Relaxed structures: Sb4Te3

The amount of S in Sb4Te3 was varied, by putting it in place of one Te atom (3-fold site) in cells of 63, 28 and 14 atoms. In each cell the atoms and the lattice relaxed.

Sb4Te3 (R-3m), relaxed in r2SCAN+SOC:
{"group": "R-3m", "cell": {"a": 4.318, "c": 43.417}, "sites": [["Sb", "6c", 0, 0, 0.1491], ["Sb", "6c", 0, 0, 0.2877], ["Te", "3a", 0, 0, 0], ["Te", "6c", 0, 0, 0.4179]]}

S substituting for Te (3-fold site) in Sb4Te3 (R-3m), 3.7% S, relaxed in r2SCAN:
63
Lattice="6.4541 11.1809 -0.0049 6.4541 -11.1809 0.0049 0 2.49 -14.4873" pbc="T T T"
Te 4.308 -4.96 -14.474
Te 8.606 2.483 -14.48
Te 6.449 6.221 -14.479
Te 6.43 -1.223 -14.429
Te 2.151 6.191 -14.434
Te 4.327 9.958 -14.434
Sb 6.449 -3.724 -12.471
Sb 8.606 0.012 -12.475
Sb 4.208 0.062 -12.515
Sb 2.151 3.624 -12.515
Sb 6.445 3.729 -12.466
Sb 10.766 3.729 -12.466
Sb 4.308 7.457 -12.475
Sb 8.606 7.47 -12.466
Sb 6.549 11.242 -12.52
S 2.151 1.252 -11.246
Te 6.471 -6.243 -10.794
Te 8.606 -2.477 -10.788
Te 4.279 -2.445 -10.794
Te 6.414 1.255 -10.798
Te 10.797 1.255 -10.798
Te 4.286 4.938 -10.799
Te 8.606 4.974 -10.786
Te 6.478 8.736 -10.799
Sb 6.473 -8.709 -8.015
Sb 4.309 -4.964 -8.043
Sb 8.606 -4.972 -8.011
Sb 2.151 -1.212 -8.02
Sb 6.45 -1.235 -8.002
Sb 10.761 -1.235 -8.002
Sb 4.284 2.472 -8.02
Sb 8.606 2.476 -8.032
Sb 6.448 6.217 -8.048
Sb 6.449 -3.728 -6.494
Sb 4.302 0.003 -6.467
Sb 8.606 0.006 -6.48
Sb 2.151 3.73 -6.478
Sb 6.443 3.727 -6.519
Sb 10.768 3.727 -6.519
Sb 4.308 7.453 -6.499
Sb 8.606 7.469 -6.528
Sb 6.455 11.184 -6.472
Te 6.47 -6.205 -3.656
Te 4.311 -2.494 -3.676
Te 8.606 -2.505 -3.658
Te 6.456 1.243 -3.658
Te 10.755 1.243 -3.658
Te 2.151 1.253 -3.675
Te 4.287 4.976 -3.661
Te 8.606 4.966 -3.657
Te 6.445 8.687 -3.681
Sb 6.452 -8.686 -1.965
Sb 4.31 -4.977 -1.968
Sb 2.151 -1.245 -2.012
Sb 6.464 -1.246 -1.971
Sb 10.747 -1.246 -1.971
Sb 4.304 2.495 -1.97
Sb 8.606 2.483 -1.957
Sb 6.447 6.204 -1.973
Sb 8.606 -4.971 -1.94
Te 4.311 0.004 -0.008
Te 12.9 0.004 -0.008
Te 8.606 7.445 -0.011

S substituting for Te (3-fold site) in Sb4Te3 (R-3m), 3.7% S, relaxed in PBEsol:
63
Lattice="6.434 11.1331 -0.0101 6.434 -11.1331 0.0101 0 2.4865 -13.5842" pbc="T T T"
Te 4.29 -4.932 -13.572
Te 8.579 2.485 -13.578
Te 6.434 6.202 -13.582
Te 6.392 -1.202 -13.521
Te 2.145 6.154 -13.526
Te 4.331 9.932 -13.532
Sb 6.427 -3.703 -11.609
Sb 8.579 0.015 -11.622
Sb 4.185 0.071 -11.613
Sb 2.145 3.603 -11.61
Sb 6.427 3.722 -11.623
Sb 10.73 3.722 -11.623
Sb 4.296 7.43 -11.619
Sb 8.579 7.441 -11.626
Sb 6.538 11.204 -11.623
S 2.145 1.256 -10.306
Te 6.445 -6.194 -9.922
Te 8.579 -2.458 -9.926
Te 4.274 -2.435 -9.925
Te 6.406 1.254 -9.935
Te 10.752 1.254 -9.935
Te 4.278 4.939 -9.932
Te 8.579 4.961 -9.936
Te 6.45 8.699 -9.935
Sb 6.457 -8.672 -7.582
Sb 4.297 -4.937 -7.583
Sb 8.579 -4.945 -7.556
Sb 2.145 -1.2 -7.584
Sb 6.432 -1.229 -7.552
Sb 10.725 -1.229 -7.552
Sb 4.266 2.462 -7.592
Sb 8.579 2.467 -7.581
Sb 6.426 6.196 -7.593
Sb 6.41 3.708 -6.058
Sb 10.747 3.708 -6.058
Sb 8.579 7.456 -6.063
Sb 6.43 -3.708 -6.017
Sb 4.288 0.01 -6.013
Sb 8.579 0.01 -6.009
Sb 2.145 3.714 -6.026
Sb 4.293 7.426 -6.027
Sb 6.436 11.143 -6.023
Te 6.429 8.656 -3.658
Te 6.457 -6.183 -3.623
Te 4.294 -2.477 -3.648
Te 8.579 -2.497 -3.618
Te 2.145 1.244 -3.64
Te 6.43 1.234 -3.636
Te 10.727 1.234 -3.636
Te 8.579 4.945 -3.643
Te 4.266 4.95 -3.633
Sb 2.145 -1.238 -1.962
Sb 6.429 6.184 -1.953
Sb 6.44 -8.653 -1.927
Sb 8.579 -4.952 -1.888
Sb 4.295 -4.949 -1.943
Sb 6.436 -1.242 -1.937
Sb 10.722 -1.242 -1.937
Sb 4.283 2.48 -1.938
Sb 8.579 2.475 -1.941
Te 4.293 0.002 -0.005
Te 12.865 0.002 -0.005
Te 8.579 7.414 -0.02

S substituting for Te (3-fold site) in Sb4Te3 (R-3m), 3.7% S, relaxed in HSE06:
63
Lattice="6.4294 11.1337 -0.0085 6.4294 -11.1337 0.0085 0 2.4842 -14.1542" pbc="T T T"
Te 8.573 2.477 -14.151
Te 6.424 6.2 -14.151
Te 4.291 -4.934 -14.142
Te 6.402 -1.211 -14.098
Te 2.143 6.169 -14.109
Te 4.313 9.923 -14.106
Sb 6.423 -3.704 -12.156
Sb 8.573 0.016 -12.163
Sb 4.191 0.067 -12.205
Sb 2.143 3.607 -12.203
Sb 6.421 3.718 -12.151
Sb 10.724 3.718 -12.151
Sb 4.293 7.429 -12.164
Sb 8.573 7.441 -12.153
Sb 6.525 11.2 -12.213
S 2.143 1.254 -10.951
Te 6.444 -6.209 -10.492
Te 8.573 -2.463 -10.488
Te 4.265 -2.434 -10.494
Te 6.394 1.253 -10.499
Te 10.751 1.253 -10.499
Te 4.272 4.925 -10.5
Te 8.573 4.957 -10.485
Te 6.45 8.7 -10.502
Sb 4.291 -4.941 -7.862
Sb 8.573 2.471 -7.854
Sb 6.424 6.193 -7.87
Sb 6.443 -8.667 -7.831
Sb 8.573 -4.949 -7.835
Sb 2.143 -1.211 -7.837
Sb 6.425 -1.227 -7.828
Sb 10.72 -1.227 -7.828
Sb 4.272 2.467 -7.84
Sb 8.573 7.439 -6.351
Sb 6.425 -3.709 -6.324
Sb 4.287 0.005 -6.295
Sb 8.573 0.008 -6.311
Sb 2.143 3.717 -6.308
Sb 6.419 3.714 -6.342
Sb 10.726 3.714 -6.342
Sb 4.291 7.425 -6.332
Sb 6.429 11.138 -6.304
Te 6.421 8.652 -3.657
Te 6.447 -6.178 -3.626
Te 4.295 -2.482 -3.649
Te 8.573 -2.493 -3.63
Te 2.143 1.248 -3.648
Te 6.431 1.238 -3.631
Te 10.714 1.238 -3.631
Te 8.573 4.945 -3.63
Te 4.268 4.956 -3.635
Sb 4.294 -4.956 -1.954
Sb 2.143 -1.24 -2
Sb 6.441 -1.241 -1.957
Sb 10.704 -1.241 -1.957
Sb 4.287 2.486 -1.956
Sb 6.421 6.177 -1.963
Sb 6.428 -8.648 -1.948
Sb 8.573 -4.951 -1.923
Sb 8.573 2.472 -1.944
Te 4.295 0.004 -0.01
Te 12.85 0.004 -0.01
Te 8.573 7.412 -0.016

S substituting for Te (3-fold site) in Sb4Te3 (R-3m), 8.33% S, relaxed in r2SCAN:
{"group": "R3m", "cell": {"a": 8.574, "c": 43.554}, "sites": [["S", "3a", 0, 0, 0.9082], ["Sb", "3a", 0, 0, 0.2165], ["Sb", "3a", 0, 0, 0.3486], ["Sb", "3a", 0, 0, 0.6494], ["Sb", "3a", 0, 0, 0.7901], ["Sb", "9b", 0.0041, 0.502, 0.6478], ["Sb", "9b", 0.1675, 0.3351, 0.684], ["Sb", "9b", 0.1681, 0.3363, 0.1211], ["Sb", "9b", 0.1734, 0.3469, 0.5457], ["Te", "3a", 0, 0, 0.0826], ["Te", "3a", 0, 0, 0.5022], ["Te", "9b", 0.1669, 0.3337, 0.4159], ["Te", "9b", 0.1671, 0.3342, 0.834], ["Te", "9b", 0.1675, 0.3351, 0.2524]]}

S substituting for Te (3-fold site) in Sb4Te3 (R-3m), 8.33% S, relaxed in PBEsol:
{"group": "R3m", "cell": {"a": 8.545, "c": 40.588}, "sites": [["S", "3a", 0, 0, 0.9143], ["Sb", "3a", 0, 0, 0.2163], ["Sb", "3a", 0, 0, 0.3501], ["Sb", "3a", 0, 0, 0.6483], ["Sb", "3a", 0, 0, 0.7858], ["Sb", "9b", 0.0042, 0.5021, 0.6464], ["Sb", "9b", 0.1678, 0.3357, 0.6857], ["Sb", "9b", 0.1682, 0.3363, 0.1193], ["Sb", "9b", 0.1735, 0.3471, 0.5489], ["Te", "3a", 0, 0, 0.0778], ["Te", "3a", 0, 0, 0.5031], ["Te", "9b", 0.0007, 0.5004, 0.077], ["Te", "9b", 0.1667, 0.3335, 0.8337], ["Te", "9b", 0.1671, 0.3341, 0.2571]]}

S substituting for Te (3-fold site) in Sb4Te3 (R-3m), 8.33% S, relaxed in HSE06:
{"group": "R3m", "cell": {"a": 8.531, "c": 42.866}, "sites": [["S", "3a", 0, 0, 0.0916], ["Sb", "3a", 0, 0, 0.21], ["Sb", "3a", 0, 0, 0.3506], ["Sb", "3a", 0, 0, 0.6506], ["Sb", "3a", 0, 0, 0.7827], ["Sb", "9b", 0.0012, 0.5006, 0.6487], ["Sb", "9b", 0.0035, 0.5018, 0.213], ["Sb", "9b", 0.0139, 0.5069, 0.7875], ["Sb", "9b", 0.1684, 0.3369, 0.6854], ["Te", "3a", 0, 0, 0.4981], ["Te", "3a", 0, 0, 0.9185], ["Te", "9b", 0.0012, 0.5006, 0.9184], ["Te", "9b", 0.0014, 0.5007, 0.4995], ["Te", "9b", 0.0022, 0.5011, 0.0801]]}

S substituting for Te (3-fold site) in Sb4Te3 (R-3m), 16.7% S, relaxed in r2SCAN:
14
Lattice="-2.135 3.698 0 2.135 3.698 0 2.135 1.2327 -28.5597" pbc="T T T"
Sb 2.135 6.163 -26.671
Te 2.135 3.698 -24.957
Sb 0 4.931 -22.071
Sb 2.135 6.163 -20.528
Te 2.135 3.698 -17.688
Sb 0 4.931 -15.971
Te 0 2.465 -13.954
Sb 2.135 3.698 -11.975
S 0 4.931 -10.747
Sb 0 2.465 -8.299
Sb 2.135 3.698 -6.762
Te 0 4.931 -3.811
Sb 0 2.465 -2.109
Te 2.135 3.698 -0.094

S substituting for Te (3-fold site) in Sb4Te3 (R-3m), 16.7% S, relaxed in PBEsol:
14
Lattice="-2.1287 3.687 0 2.1287 3.687 0 2.1287 1.229 -26.6244" pbc="T T T"
Sb 2.129 6.145 -24.769
Te 2.129 3.687 -23.045
Sb 0 4.916 -20.652
Sb 2.129 6.145 -19.093
Te 2.129 3.687 -16.694
Sb 0 4.916 -14.977
Te 0 2.458 -12.992
Sb 2.129 3.687 -11.06
S 0 4.916 -9.829
Sb 0 2.458 -7.777
Sb 2.129 3.687 -6.226
Te 0 4.916 -3.781
Sb 0 2.458 -2.076
Te 2.129 3.687 -0.087

S substituting for Te (3-fold site) in Sb4Te3 (R-3m), 16.7% S, relaxed in r2SCAN+SOC:
14
Lattice="-2.1368 3.701 0 2.1368 3.701 0 2.1368 1.2337 -28.5224" pbc="T T T"
Sb 2.137 6.168 -26.631
Te 2.137 3.701 -24.914
Sb 0 4.935 -22.045
Sb 2.137 6.168 -20.504
Te 2.137 3.701 -17.67
Sb 0 4.935 -15.952
Te 0 2.467 -13.933
Sb 2.137 3.701 -11.954
S 0 4.935 -10.722
Sb 0 2.467 -8.292
Sb 2.137 3.701 -6.757
Te 0 4.935 -3.816
Sb 0 2.467 -2.111
Te 2.137 3.701 -0.095

S substituting for Te (3-fold site) in Sb4Te3 (R-3m), 16.7% S, relaxed in HSE06:
14
Lattice="-2.1258 3.6821 0 2.1258 3.6821 0 2.1258 1.2274 -27.9861" pbc="T T T"
Sb 2.126 6.137 -26.092
Te 2.126 3.682 -24.393
Sb 0 4.909 -21.662
Sb 2.126 6.137 -20.124
Te 2.126 3.682 -17.407
Sb 0 4.909 -15.707
Te 0 2.455 -13.697
Sb 2.126 3.682 -11.735
S 0 4.909 -10.516
Sb 0 2.455 -8.102
Sb 2.126 3.682 -6.571
Te 0 4.909 -3.759
Sb 0 2.455 -2.074
Te 2.126 3.682 -0.072
